Relaxed point defects in Ca5Sn2As6 (Pbam)

Each is one defect in a periodic cell, named by the atoms that it adds and removes. Nearby atoms may have rearranged, and its site needn't be the most stable one. Unless it was free, the lattice is the bulk crystal's, which may come from another functional.

As in place of one Ca atom (As37Ca29Sn12, charge -2, atomic moments summing to 0.5 μB), relaxed in r2SCAN+rVV10:
78
Lattice="-11.8062 0 0 0 0 -12.3708 0 -13.5768 0" pbc="T T T"
Ca -7.344 -3.516 -12.364
As -1.253 -10.797 -12.333
As -7.297 -9.502 -12.346
As -4.417 -4.026 -12.328
As -10.271 -2.719 -12.348
As -10.638 -10.25 -11.755
As -9.89 -12.332 -10.413
As -5.084 -12.052 -10.354
Sn -2.479 -12.13 -10.353
As -10.972 -8.175 -10.415
Sn -8.34 -8.227 -10.333
As -3.88 -7.892 -10.309
As -7.879 -5.671 -10.295
Sn -3.357 -5.332 -10.305
As -0.763 -5.304 -10.314
As -6.661 -1.542 -10.308
As -1.966 -1.127 -10.323
Sn -9.293 -1.459 -10.176
Ca -7.459 -12.725 -8.316
As -1.481 -10.85 -8.266
Ca -10.369 -10.295 -8.342
Ca -4.445 -10.078 -8.279
As -7.393 -9.559 -8.262
Ca -4.385 -0.904 -8.292
Ca -11.743 -0.043 -8.316
Ca -1.542 -7.698 -8.233
Ca -5.892 -6.802 -8.246
Ca -10.247 -5.898 -8.183
As -4.413 -4.06 -8.239
Ca -7.347 -3.543 -8.241
Ca -1.438 -3.284 -8.235
As -10.326 -2.926 -8.137
As -9.829 -12.486 -6.227
As -5.096 -12.09 -6.225
Sn -2.505 -12.126 -6.199
As -10.996 -8.325 -6.226
Sn -8.408 -8.299 -6.175
As -3.934 -7.929 -6.193
As -7.872 -5.734 -6.185
Sn -3.411 -5.362 -6.171
As -0.836 -5.314 -6.192
Sn -9.317 -1.497 -6.184
As -6.727 -1.521 -6.189
As -1.988 -1.107 -6.208
Ca -7.473 -12.696 -4.155
Ca -10.27 -5.864 -4.178
As -1.523 -10.875 -4.097
Ca -4.468 -10.079 -4.138
As -7.409 -9.567 -4.104
Ca -1.519 -7.702 -4.144
Ca -5.921 -6.827 -4.088
As -4.452 -4.051 -4.139
Ca -7.375 -3.563 -4.127
Ca -1.473 -3.278 -4.14
As -10.327 -2.766 -4.102
Ca -4.413 -0.892 -4.135
Ca -0.001 -0.013 -4.115
Ca -10.4 -10.277 -4.048
As -9.81 -12.499 -2.085
As -5.218 -12.029 -2.093
As -11.033 -7.934 -2.133
As -3.888 -7.878 -2.08
As -7.855 -5.732 -2.061
Sn -3.403 -5.294 -2.052
As -0.822 -5.346 -2.105
As -6.663 -1.592 -2.088
Sn -9.25 -1.455 -2.07
As -2.033 -1.141 -2.084
Sn -2.593 -12.151 -2.011
Sn -8.478 -8.316 -1.995
Ca -10.243 -5.79 -0.079
Ca -11.741 -13.54 -0.026
Ca -7.529 -12.554 -0.014
Ca -4.38 -10.04 -0.026
Ca -1.454 -7.681 -0.049
Ca -5.88 -6.786 -0.015
Ca -1.423 -3.265 -0.025
Ca -4.428 -0.868 -0.002

As in place of one Ca atom (As37Ca29Sn12, charge -4, atomic moments summing to 0.5 μB), loosely relaxed in r2SCAN+rVV10:
78
Lattice="-11.8062 0 0 0 0 -12.3708 0 -13.5768 0" pbc="T T T"
Ca -4.445 -0.85 -12.36
Ca -11.739 -13.499 -12.322
Ca -7.542 -12.435 -12.35
Ca -4.322 -10.084 -12.312
Ca -1.487 -7.706 -12.289
Ca -10.24 -5.821 -12.309
Ca -1.445 -3.235 -12.288
As -10.265 -2.729 -12.314
Sn -2.709 -12.196 -10.474
Sn -8.448 -8.362 -10.409
As -9.784 -12.523 -10.275
As -3.902 -7.9 -10.264
As -7.836 -5.76 -10.293
As -0.82 -5.372 -10.265
Sn -3.408 -5.323 -10.3
As -6.579 -1.738 -10.272
Sn -9.166 -1.457 -10.269
As -5.376 -11.993 -10.219
As -11.01 -7.993 -10.24
As -2.061 -1.19 -10.241
As -1.552 -10.918 -8.366
Ca -10.409 -10.287 -8.331
As -7.403 -9.589 -8.279
Ca -5.929 -6.853 -8.26
As -10.311 -2.777 -8.26
Ca -0.019 -0.024 -8.293
Ca -7.479 -12.69 -8.185
Ca -4.471 -10.108 -8.222
Ca -1.515 -7.736 -8.231
Ca -10.252 -5.913 -8.197
As -4.45 -4.069 -8.205
Ca -7.378 -3.61 -8.205
Ca -1.466 -3.307 -8.229
Ca -4.413 -0.886 -8.234
As -9.851 -12.481 -6.155
Sn -2.458 -12.113 -6.202
As -10.99 -8.343 -6.16
Sn -8.398 -8.335 -6.194
As -3.925 -7.933 -6.184
As -7.865 -5.756 -6.159
Sn -3.4 -5.375 -6.177
As -0.818 -5.318 -6.175
Sn -9.329 -1.484 -6.172
As -6.74 -1.522 -6.171
As -1.963 -1.11 -6.171
As -5.05 -12.129 -6.146
As -7.31 -9.6 -4.171
Ca -1.461 -3.242 -4.157
As -10.324 -2.856 -4.151
Ca -7.455 -12.7 -4.072
As -1.458 -10.844 -4.12
Ca -4.408 -10.095 -4.103
Ca -1.568 -7.674 -4.13
Ca -5.9 -6.837 -4.088
Ca -10.231 -5.917 -4.148
As -4.418 -4.059 -4.121
Ca -7.354 -3.56 -4.097
Ca -4.362 -0.874 -4.064
Ca -11.764 -0.02 -4.064
Ca -10.36 -10.248 -4.003
Sn -8.48 -8.301 -2.068
As -3.869 -7.882 -2.054
As -7.822 -5.703 -2.063
As -6.649 -1.55 -2.059
Sn -9.271 -1.457 -2.095
As -9.858 -12.415 -2.024
Sn -2.462 -12.106 -1.989
As -5.082 -12.046 -2.023
As -11.3 -7.781 -2.037
Sn -3.337 -5.324 -2.048
As -0.755 -5.107 -2.049
As -1.958 -1.129 -2.029
As -10.765 -10.034 -1.031
As -1.107 -10.758 -0.112
As -7.187 -9.465 -0.04
Ca -5.873 -6.814 -0.004
As -4.419 -4.038 -0.011
Ca -7.345 -3.58 -0.025

As in place of one Sn atom (As37Ca30Sn11, charge +1), loosely relaxed in r2SCAN+rVV10:
78
Lattice="-11.8062 0 0 0 0 -12.3708 0 -13.5768 0" pbc="T T T"
Ca -4.459 -10.072 -12.357
As -7.4 -9.522 -12.36
Ca -5.906 -6.786 -12.368
Ca -1.449 -3.26 -12.358
As -4.41 -4.054 -12.349
Ca -7.353 -3.498 -12.336
As -10.302 -2.693 -12.269
As -9.828 -12.611 -10.31
As -5.125 -12.288 -10.309
Sn -2.51 -12.138 -10.315
As -11.032 -8.411 -10.306
Sn -8.456 -8.243 -10.307
As -3.901 -7.915 -10.308
As -7.934 -5.677 -10.312
Sn -3.358 -5.359 -10.308
As -0.775 -5.277 -10.311
As -9.307 -1.442 -10.307
As -6.859 -1.221 -10.314
As -1.996 -1.109 -10.311
As -1.493 -10.844 -8.251
Ca -4.458 -10.072 -8.257
As -7.402 -9.52 -8.255
Ca -5.906 -6.785 -8.251
Ca -10.297 -5.902 -8.253
As -4.414 -4.05 -8.27
Ca -7.358 -3.495 -8.295
Ca -1.454 -3.255 -8.266
As -10.312 -2.694 -8.338
Ca -7.421 -12.655 -8.191
Ca -10.357 -10.342 -8.214
Ca -1.511 -7.696 -8.238
Ca -4.348 -0.912 -8.19
Ca -0.02 -0.01 -8.243
As -9.81 -12.48 -6.183
Sn -2.52 -12.12 -6.18
As -5.102 -12.045 -6.173
As -11.01 -8.31 -6.183
Sn -8.427 -8.226 -6.185
As -3.898 -7.882 -6.193
As -7.904 -5.664 -6.206
Sn -3.372 -5.325 -6.197
As -0.778 -5.243 -6.2
Sn -9.273 -1.452 -6.201
As -6.694 -1.538 -6.2
As -1.993 -1.105 -6.181
Ca -7.405 -12.679 -4.129
As -1.477 -10.836 -4.126
Ca -10.342 -10.315 -4.122
Ca -4.435 -10.02 -4.124
As -7.386 -9.513 -4.126
Ca -1.5 -7.679 -4.115
Ca -5.899 -6.777 -4.127
Ca -10.288 -5.887 -4.131
As -4.406 -4.047 -4.125
Ca -7.358 -3.54 -4.131
Ca -1.451 -3.254 -4.122
As -10.316 -2.739 -4.114
Ca -4.384 -0.894 -4.129
Ca -11.8 -0.001 -4.123
As -9.802 -12.479 -2.067
Sn -2.527 -12.121 -2.074
As -5.109 -12.037 -2.073
As -11.003 -8.304 -2.058
Sn -8.422 -8.229 -2.059
As -3.902 -7.884 -2.052
As -7.899 -5.666 -2.051
Sn -3.374 -5.327 -2.056
As -0.782 -5.26 -2.052
As -6.684 -1.548 -2.059
As -1.993 -1.105 -2.066
Sn -9.263 -1.448 -2.039
Ca -7.421 -12.652 -0.062
Ca -4.347 -0.916 -0.067
As -1.492 -10.844 -0.01
Ca -10.355 -10.341 -0.03
Ca -1.512 -7.698 0.001
Ca -10.293 -5.906 -0.009
Ca -0.019 -0.01 -0.006

Ca in place of one As atom (As35Ca31Sn12, charge +1), loosely relaxed in r2SCAN+rVV10:
78
Lattice="-11.8062 0 0 0 0 -12.3708 0 -13.5768 0" pbc="T T T"
As -7.424 -9.442 -12.368
Ca -1.621 -7.744 -12.356
Ca -7.421 -12.567 -12.256
Ca -10.343 -10.348 -12.323
Ca -4.466 -10.042 -12.35
Ca -5.96 -6.773 -12.332
As -4.453 -4.073 -12.292
Ca -4.446 -0.835 -12.345
Ca -1.704 -3.208 -12.201
Ca -10.377 -6.327 -12.129
Sn -9.545 -1.7 -10.61
As -6.851 -1.402 -10.386
As -9.817 -12.559 -10.333
As -5.088 -12.084 -10.281
Sn -2.501 -12.088 -10.287
As -3.912 -7.916 -10.281
As -7.97 -5.684 -10.309
Sn -3.349 -5.386 -10.256
As -0.747 -5.218 -10.314
As -1.98 -1.059 -10.284
As -11.053 -8.427 -10.238
Sn -8.442 -8.266 -10.231
Ca -7.47 -12.765 -8.319
Ca -7.382 -3.47 -8.336
As -10.328 -2.748 -8.252
Ca -4.384 -0.886 -8.256
Ca -11.761 -0.023 -8.257
As -1.468 -10.83 -8.214
Ca -10.335 -10.388 -8.221
Ca -4.435 -10.055 -8.219
As -7.375 -9.558 -8.218
Ca -1.495 -7.706 -8.193
Ca -5.914 -6.78 -8.228
Ca -10.293 -5.842 -8.195
As -4.416 -4.056 -8.245
Ca -1.438 -3.246 -8.202
Sn -9.251 -1.456 -6.258
As -9.776 -12.48 -6.19
Sn -2.512 -12.116 -6.165
As -5.098 -12.04 -6.176
As -10.991 -8.276 -6.187
Sn -8.408 -8.228 -6.182
As -3.941 -7.896 -6.162
As -7.878 -5.667 -6.193
Sn -3.412 -5.341 -6.161
As -0.835 -5.305 -6.161
As -6.67 -1.522 -6.237
As -1.965 -1.088 -6.163
Ca -10.323 -5.91 -4.259
Ca -7.365 -12.62 -4.186
Ca -10.341 -10.299 -4.156
Ca -7.36 -3.513 -4.179
Ca -1.434 -3.241 -4.153
Ca -4.333 -0.872 -4.177
Ca -11.699 -13.56 -4.082
As -1.476 -10.863 -4.088
Ca -4.441 -10.028 -4.104
As -7.4 -9.428 -4.061
Ca -1.54 -7.709 -4.127
Ca -5.925 -6.758 -4.116
As -4.415 -4.016 -4.102
As -10.218 -2.625 -4.127
As -6.34 -1.714 -2.164
As -9.63 -12.289 -2.11
Sn -2.52 -12.173 -2.039
As -5.104 -12.012 -2.043
As -11.136 -8.429 -2.032
Sn -8.568 -8.18 -2.039
As -3.949 -7.839 -2.042
As -8.187 -5.545 -1.993
Sn -3.434 -5.294 -2.027
As -0.816 -5.25 -1.965
Sn -8.875 -1.176 -1.975
As -1.809 -1.163 -1.99
Ca -10.554 -3.473 -1.491
Ca -11.734 -13.481 -0.007
As -1.485 -10.845 -0.009
Ca -7.291 -3.449 -0.002

Ca in place of one As atom (As35Ca31Sn12, charge +3), relaxed in r2SCAN+rVV10:
78
Lattice="-11.8062 0 0 0 0 -12.3708 0 -13.5768 0" pbc="T T T"
As -10.288 -2.699 -12.357
Ca -4.325 -0.885 -12.36
As -7.383 -9.486 -12.316
Ca -5.983 -6.808 -12.302
As -4.352 -4.083 -12.274
Ca -7.324 -3.524 -12.34
Ca -1.394 -3.276 -12.338
As -9.761 -12.425 -10.311
As -5.021 -12.078 -10.306
Sn -2.456 -12.099 -10.307
Ca -0.625 -8.917 -10.307
Sn -8.803 -8.356 -10.311
As -3.656 -8.003 -10.304
As -8.069 -5.792 -10.312
As -0.596 -5.707 -10.308
Sn -3.236 -5.454 -10.307
As -6.667 -1.474 -10.312
Sn -9.239 -1.422 -10.309
As -1.936 -1.085 -10.308
As -7.38 -9.486 -8.309
Ca -5.98 -6.807 -8.318
As -4.352 -4.082 -8.337
Ca -7.324 -3.524 -8.291
Ca -1.399 -3.269 -8.278
As -10.292 -2.7 -8.26
Ca -4.33 -0.881 -8.259
Ca -7.334 -12.698 -8.242
As -1.376 -10.767 -8.23
Ca -4.442 -10.04 -8.238
Ca -11.753 -0.005 -8.247
Ca -10.144 -10.484 -8.071
Ca -10.245 -5.741 -8.119
Ca -1.722 -7.461 -7.758
As -11.018 -8.318 -6.299
As -5.049 -12.054 -6.194
Sn -8.4 -8.206 -6.222
As -7.9 -5.642 -6.192
Sn -9.243 -1.489 -6.176
As -6.659 -1.503 -6.206
As -1.949 -1.054 -6.213
As -9.76 -12.52 -6.135
Sn -2.481 -12.084 -6.148
As -4.044 -7.814 -6.135
Sn -3.461 -5.234 -6.145
As -0.839 -5.178 -6.135
Ca -11.772 -13.563 -4.122
Ca -7.4 -12.672 -4.128
As -1.459 -10.757 -4.122
Ca -10.345 -10.294 -4.13
Ca -4.478 -10.013 -4.115
As -7.437 -9.492 -4.125
Ca -1.565 -7.618 -4.126
Ca -5.987 -6.737 -4.126
Ca -10.284 -5.844 -4.123
As -4.473 -3.937 -4.12
Ca -7.379 -3.494 -4.129
Ca -1.475 -3.158 -4.121
As -10.323 -2.739 -4.118
Ca -4.39 -0.845 -4.121
As -9.754 -12.516 -2.116
Sn -2.477 -12.082 -2.091
As -4.049 -7.813 -2.106
As -7.903 -5.644 -2.061
Sn -3.46 -5.235 -2.096
As -0.841 -5.179 -2.113
Sn -9.237 -1.483 -2.068
As -5.044 -12.074 -2.043
As -11.026 -8.327 -1.956
Sn -8.407 -8.206 -2.029
As -6.654 -1.507 -2.05
As -1.947 -1.052 -2.029
Ca -1.724 -7.469 -0.487
Ca -10.148 -10.485 -0.179
Ca -10.246 -5.741 -0.129
Ca -7.328 -12.696 -0.006
As -1.374 -10.766 -0.011
Ca -4.444 -10.041 0.001
Ca -11.749 -0.006 -0.001

Ca in place of one As atom (As35Ca31Sn12, charge +5), loosely relaxed in r2SCAN+rVV10:
78
Lattice="-11.8062 0 0 0 0 -12.3708 0 -13.5768 0" pbc="T T T"
As -7.496 -9.543 -12.361
Ca -1.55 -7.727 -12.363
Ca -5.92 -6.797 -12.354
Ca -7.334 -3.521 -12.364
As -1.614 -10.933 -12.336
As -4.403 -4.104 -12.288
Ca -1.408 -3.348 -12.349
As -10.221 -2.624 -12.225
As -5.61 -12.272 -10.304
Sn -2.662 -12.25 -10.314
Ca -8.594 -11.287 -10.322
As -11.057 -8.953 -10.312
Sn -8.585 -8.14 -10.315
As -3.935 -7.997 -10.309
As -8.043 -5.644 -10.311
Sn -3.315 -5.451 -10.307
As -0.699 -5.424 -10.308
As -2.048 -1.154 -10.306
As -6.545 -1.061 -10.306
Sn -9.349 -0.955 -10.309
As -10.216 -2.623 -8.394
As -1.611 -10.932 -8.296
As -7.495 -9.54 -8.267
Ca -1.548 -7.732 -8.256
Ca -5.922 -6.795 -8.272
As -4.401 -4.103 -8.324
Ca -7.329 -3.514 -8.264
Ca -1.402 -3.355 -8.258
Ca -4.522 -10.029 -8.153
Ca -0.101 -0.062 -8.173
Ca -10.291 -5.76 -8.136
Ca -4.279 -1.074 -8.091
Ca -10.557 -10.195 -7.808
Ca -7.194 -12.794 -7.708
As -9.791 -12.513 -6.24
Sn -8.415 -8.213 -6.15
As -3.929 -7.882 -6.2
As -7.862 -5.674 -6.21
Sn -3.434 -5.318 -6.195
As -0.847 -5.334 -6.193
Sn -9.285 -1.521 -6.192
As -1.961 -1.169 -6.163
Sn -2.479 -12.179 -6.133
As -5.029 -12.045 -6.093
As -11.011 -8.036 -6.108
As -6.682 -1.63 -6.144
Ca -7.386 -12.707 -4.12
As -1.432 -10.837 -4.122
Ca -10.329 -10.242 -4.126
Ca -4.396 -9.978 -4.12
As -7.368 -9.543 -4.127
Ca -1.561 -7.643 -4.126
Ca -5.891 -6.793 -4.122
Ca -10.316 -5.805 -4.128
As -4.439 -4.052 -4.116
Ca -7.367 -3.609 -4.125
Ca -1.479 -3.317 -4.127
As -10.346 -2.741 -4.122
Ca -4.377 -0.948 -4.129
Ca -11.795 -0.033 -4.124
Sn -2.49 -12.183 -2.118
As -5.041 -12.044 -2.144
Sn -8.423 -8.218 -2.102
As -11.024 -8.028 -2.147
As -0.836 -5.311 -2.051
As -6.681 -1.635 -2.102
Sn -9.285 -1.519 -2.056
As -1.959 -1.169 -2.081
As -9.782 -12.509 -2.003
As -3.919 -7.882 -2.045
As -7.86 -5.683 -2.044
Sn -3.423 -5.319 -2.045
Ca -7.194 -12.812 -0.534
Ca -10.572 -10.192 -0.451
Ca -4.28 -1.073 -0.162
Ca -4.525 -10.024 -0.084
Ca -10.294 -5.753 -0.109
Ca -0.1 -0.057 -0.078

Ca in place of one As atom (As35Ca31Sn12, charge -1), relaxed in r2SCAN+rVV10:
78
Lattice="-11.8062 0 0 0 0 -12.3708 0 -13.5768 0" pbc="T T T"
Ca -1.581 -7.775 -12.321
Ca -10.735 -3.659 -10.859
Sn -9.1 -1.269 -10.532
As -9.703 -12.326 -10.357
Sn -2.539 -12.224 -10.378
As -5.117 -12.047 -10.383
As -1.876 -1.214 -10.358
As -11.058 -8.329 -10.343
Sn -8.474 -8.236 -10.313
As -4.023 -7.88 -10.346
As -8.076 -5.616 -10.337
As -1.018 -5.434 -10.289
Sn -3.6 -5.281 -10.319
As -6.541 -1.648 -10.318
Ca -7.427 -12.704 -8.292
As -1.502 -10.902 -8.327
Ca -10.366 -10.319 -8.296
Ca -4.458 -10.059 -8.314
As -7.397 -9.51 -8.286
Ca -1.582 -7.72 -8.288
Ca -7.417 -3.51 -8.252
Ca -11.733 -0.033 -8.318
Ca -5.952 -6.774 -8.242
As -4.476 -4.025 -8.184
As -10.3 -2.7 -8.212
Ca -4.403 -0.917 -8.247
Ca -1.48 -3.301 -8.134
Ca -10.324 -5.925 -8.038
As -9.796 -12.438 -6.281
As -11.023 -8.283 -6.255
Sn -2.545 -12.175 -6.248
As -5.127 -12.043 -6.246
Sn -8.437 -8.221 -6.22
As -3.924 -7.903 -6.25
As -7.896 -5.675 -6.167
As -6.688 -1.544 -6.225
Sn -9.279 -1.432 -6.162
As -1.985 -1.139 -6.168
Sn -3.415 -5.319 -6.129
As -0.825 -5.28 -5.998
Ca -1.527 -7.818 -4.281
As -1.509 -10.874 -4.206
Ca -10.386 -10.304 -4.22
Ca -4.46 -10.067 -4.183
As -7.401 -9.582 -4.229
Ca -11.727 -13.562 -4.141
Ca -7.505 -12.757 -4.123
Ca -5.815 -6.784 -4.136
As -4.427 -4.072 -4.061
Ca -7.346 -3.468 -4.108
As -10.26 -2.65 -4.069
Ca -4.413 -0.93 -4.141
Ca -10.243 -5.69 -3.91
Ca -1.361 -3.256 -3.921
As -9.798 -12.301 -2.18
Sn -8.428 -8.286 -2.216
As -11.119 -8.204 -2.191
Sn -2.559 -12.104 -2.112
As -5.14 -12.044 -2.13
As -3.808 -7.923 -2.113
As -7.745 -5.781 -2.145
Sn -3.138 -5.367 -2.077
As -6.729 -1.473 -2.091
As -1.985 -1.049 -2.06
Sn -9.429 -1.522 -1.781
As -11.094 -4.007 -1.309
Ca -7.5 -12.623 -0.198
Ca -10.051 -6.369 -0.199
Ca -10.398 -10.291 -0.12
Ca -4.486 -10.05 -0.066
As -7.456 -9.484 -0.063
Ca -5.89 -6.797 -0.108
As -4.588 -4.103 -0.099
Ca -7.473 -3.507 -0.09
Ca -1.799 -3.289 -0.109
Ca -4.513 -0.888 -0.074
Ca -11.678 -0.001 -0.081
As -1.506 -10.88 -0.026

Ca in place of one As atom (As35Ca31Sn12, charge -3), loosely relaxed in r2SCAN+rVV10:
78
Lattice="-11.8062 0 0 0 0 -12.3708 0 -13.5768 0" pbc="T T T"
Ca -11.692 -13.493 -12.333
Ca -7.507 -12.641 -12.267
As -1.435 -10.812 -12.332
Ca -10.319 -10.269 -12.315
Ca -4.464 -10.054 -12.326
As -7.425 -9.542 -12.296
Ca -5.979 -6.791 -12.337
As -4.582 -4.123 -12.29
Ca -7.344 -3.335 -12.348
Ca -4.482 -0.831 -12.307
Ca -9.984 -6.389 -12.161
Ca -1.837 -3.27 -12.235
As -11.392 -4.344 -10.775
Sn -9.528 -1.652 -10.593
As -9.802 -12.413 -10.251
As -5.103 -12.094 -10.271
Sn -2.523 -12.104 -10.289
As -3.824 -7.932 -10.271
Sn -3.183 -5.375 -10.274
As -6.788 -1.425 -10.258
As -1.963 -1.059 -10.313
As -11.079 -8.3 -10.197
Sn -8.378 -8.338 -10.172
As -7.756 -5.798 -10.205
Ca -10.211 -5.814 -8.357
Ca -1.388 -3.345 -8.441
Ca -7.525 -12.783 -8.279
As -4.482 -4.078 -8.273
As -10.325 -2.784 -8.309
Ca -11.725 -0.049 -8.26
As -1.472 -10.893 -8.193
Ca -10.354 -10.34 -8.189
Ca -4.439 -10.088 -8.213
As -7.372 -9.623 -8.16
Ca -5.832 -6.796 -8.216
Ca -7.391 -3.485 -8.236
Ca -4.42 -0.946 -8.22
Ca -1.516 -7.852 -8.098
As -0.857 -5.355 -6.296
As -9.839 -12.464 -6.157
Sn -2.51 -12.212 -6.174
As -5.074 -12.087 -6.182
As -10.963 -8.2 -6.171
Sn -3.452 -5.303 -6.205
Sn -9.336 -1.474 -6.231
As -1.979 -1.192 -6.209
Sn -8.367 -8.28 -6.149
As -3.937 -7.891 -6.112
As -7.873 -5.704 -6.106
As -6.724 -1.504 -6.142
Ca -7.489 -12.716 -4.16
As -7.365 -9.73 -4.234
Ca -1.472 -3.298 -4.178
As -1.455 -10.861 -4.146
Ca -10.327 -10.268 -4.134
Ca -4.46 -10.097 -4.111
Ca -1.525 -7.709 -4.088
Ca -6.011 -6.821 -4.053
Ca -10.265 -5.888 -4.142
As -4.507 -4.029 -4.131
As -10.332 -2.651 -4.11
Ca -4.401 -0.871 -4.114
Ca -11.762 0 -4.103
Ca -7.435 -3.42 -4.005
Sn -8.282 -8.16 -2.152
As -9.801 -12.283 -2.085
As -10.969 -8.319 -2.052
As -0.989 -5.372 -2.059
As -6.636 -1.274 -2.083
As -4.982 -12.106 -2.021
Sn -2.423 -12.111 -2.024
As -4.009 -7.892 -2.042
Sn -3.569 -5.304 -2.047
As -1.863 -1.161 -1.987
As -8.357 -5.131 -1.872
Sn -9.232 -1.241 -1.949
Ca -10.739 -3.59 -1.184
Ca -1.499 -7.721 -0.049

Ca in place of one As atom (As35Ca31Sn12, charge +2, atomic moments summing to 0.5 μB), loosely relaxed in r2SCAN+rVV10:
78
Lattice="-11.8062 0 0 0 0 -12.3708 0 -13.5768 0" pbc="T T T"
Ca -11.757 -13.485 -12.36
Ca -4.475 -10.066 -12.359
Ca -7.41 -12.608 -12.274
Ca -10.349 -10.343 -12.288
Ca -1.629 -7.755 -12.341
Ca -5.951 -6.79 -12.33
As -4.435 -4.077 -12.314
Ca -7.26 -3.47 -12.329
Ca -4.408 -0.845 -12.272
Ca -1.684 -3.217 -12.226
Ca -10.379 -6.345 -12.119
Sn -9.472 -1.661 -10.579
As -9.796 -12.554 -10.33
As -5.09 -12.068 -10.278
Sn -2.504 -12.096 -10.286
As -3.924 -7.915 -10.287
As -7.964 -5.684 -10.305
Sn -3.359 -5.386 -10.261
As -0.758 -5.231 -10.325
As -6.799 -1.432 -10.347
As -1.965 -1.071 -10.286
As -11.042 -8.417 -10.22
Sn -8.429 -8.27 -10.23
Ca -7.449 -12.745 -8.317
Ca -7.367 -3.492 -8.307
As -10.315 -2.751 -8.275
Ca -11.76 -0.022 -8.263
As -1.467 -10.835 -8.222
Ca -10.329 -10.38 -8.214
Ca -4.43 -10.044 -8.22
As -7.369 -9.551 -8.211
Ca -1.495 -7.702 -8.198
Ca -5.914 -6.782 -8.225
Ca -10.293 -5.853 -8.204
As -4.412 -4.053 -8.247
Ca -1.434 -3.255 -8.211
Ca -4.374 -0.893 -8.244
Sn -9.236 -1.445 -6.277
As -9.77 -12.476 -6.192
Sn -2.518 -12.117 -6.177
As -5.102 -12.04 -6.182
As -10.99 -8.268 -6.191
Sn -8.406 -8.22 -6.18
As -3.943 -7.889 -6.159
As -7.879 -5.655 -6.176
Sn -3.414 -5.338 -6.166
As -0.837 -5.301 -6.161
As -6.661 -1.534 -6.211
As -1.969 -1.092 -6.175
Ca -10.319 -5.913 -4.278
Ca -7.379 -12.592 -4.214
Ca -10.359 -10.284 -4.175
Ca -1.433 -3.244 -4.153
As -10.24 -2.615 -4.16
Ca -4.325 -0.889 -4.206
Ca -11.738 -13.551 -4.123
As -1.485 -10.854 -4.107
Ca -4.449 -10.037 -4.112
As -7.409 -9.427 -4.054
Ca -1.541 -7.716 -4.136
Ca -5.927 -6.757 -4.114
As -4.409 -4.025 -4.094
Ca -7.348 -3.479 -4.133
As -9.702 -12.262 -2.094
As -5.085 -12.126 -2.061
As -6.472 -1.455 -2.077
Sn -2.483 -12.173 -2.049
As -11.141 -8.45 -2.022
Sn -8.579 -8.186 -2.034
As -3.945 -7.862 -2.045
As -8.188 -5.535 -1.98
Sn -3.42 -5.32 -2.035
As -0.805 -5.262 -1.975
As -1.826 -1.157 -2.003
Sn -9.009 -1.127 -2.05
Ca -10.497 -3.561 -1.526
As -1.493 -10.844 -0.005
As -7.427 -9.452 -0.005

Ca in place of one As atom (As35Ca31Sn12, charge +4, atomic moments summing to 0.5 μB), loosely relaxed in r2SCAN+rVV10:
78
Lattice="-11.8062 0 0 0 0 -12.3708 0 -13.5768 0" pbc="T T T"
As -7.474 -9.562 -12.354
Ca -1.54 -7.733 -12.369
Ca -5.917 -6.793 -12.346
As -4.414 -4.092 -12.285
Ca -7.364 -3.489 -12.31
Ca -1.425 -3.334 -12.348
As -10.288 -2.66 -12.282
As -5.48 -12.394 -10.306
Sn -2.64 -12.133 -10.312
Ca -8.545 -11.36 -10.317
As -11.064 -9.001 -10.309
Sn -8.597 -8.178 -10.312
As -3.927 -7.976 -10.307
As -8.052 -5.678 -10.312
Sn -3.312 -5.439 -10.308
As -0.697 -5.418 -10.308
As -6.789 -1.143 -10.306
As -2.027 -1.086 -10.311
Sn -9.485 -1.018 -10.311
As -7.473 -9.558 -8.269
Ca -5.921 -6.792 -8.278
As -4.416 -4.09 -8.331
Ca -7.364 -3.486 -8.313
Ca -1.424 -3.337 -8.265
As -10.286 -2.659 -8.338
As -1.539 -10.894 -8.245
Ca -4.492 -10.051 -8.203
Ca -1.539 -7.737 -8.25
Ca -4.285 -1.035 -8.178
Ca -0.114 -0.049 -8.178
Ca -10.301 -5.753 -8.132
Ca -10.52 -10.191 -7.798
Ca -7.17 -12.828 -7.728
As -9.767 -12.518 -6.237
Sn -8.398 -8.214 -6.152
As -3.933 -7.88 -6.211
As -7.85 -5.674 -6.216
Sn -3.442 -5.313 -6.205
As -0.858 -5.333 -6.195
As -6.671 -1.646 -6.155
Sn -9.28 -1.525 -6.196
As -1.986 -1.16 -6.166
Sn -2.483 -12.168 -6.138
As -5.036 -12.021 -6.098
As -10.996 -8.021 -6.103
Ca -7.381 -12.702 -4.12
As -1.432 -10.835 -4.124
Ca -10.324 -10.236 -4.124
Ca -4.392 -9.968 -4.123
As -7.358 -9.545 -4.127
Ca -1.562 -7.632 -4.126
Ca -5.885 -6.789 -4.122
Ca -10.308 -5.801 -4.127
As -4.437 -4.048 -4.119
Ca -7.358 -3.61 -4.127
Ca -1.48 -3.315 -4.126
As -10.338 -2.737 -4.122
Ca -4.379 -0.938 -4.129
Ca -11.8 -0.031 -4.124
Sn -2.494 -12.17 -2.114
As -5.049 -12.012 -2.141
Sn -8.401 -8.219 -2.098
As -11.001 -8.017 -2.146
As -0.848 -5.32 -2.053
As -6.67 -1.654 -2.092
Sn -9.279 -1.523 -2.052
As -1.989 -1.159 -2.081
As -9.76 -12.513 -2.008
As -3.926 -7.881 -2.034
As -7.845 -5.68 -2.035
Sn -3.432 -5.315 -2.042
Ca -7.171 -12.841 -0.515
Ca -10.53 -10.189 -0.452
Ca -10.302 -5.746 -0.114
Ca -4.288 -1.032 -0.073
Ca -0.113 -0.046 -0.079
As -1.544 -10.895 -0.015
Ca -4.495 -10.047 -0.033
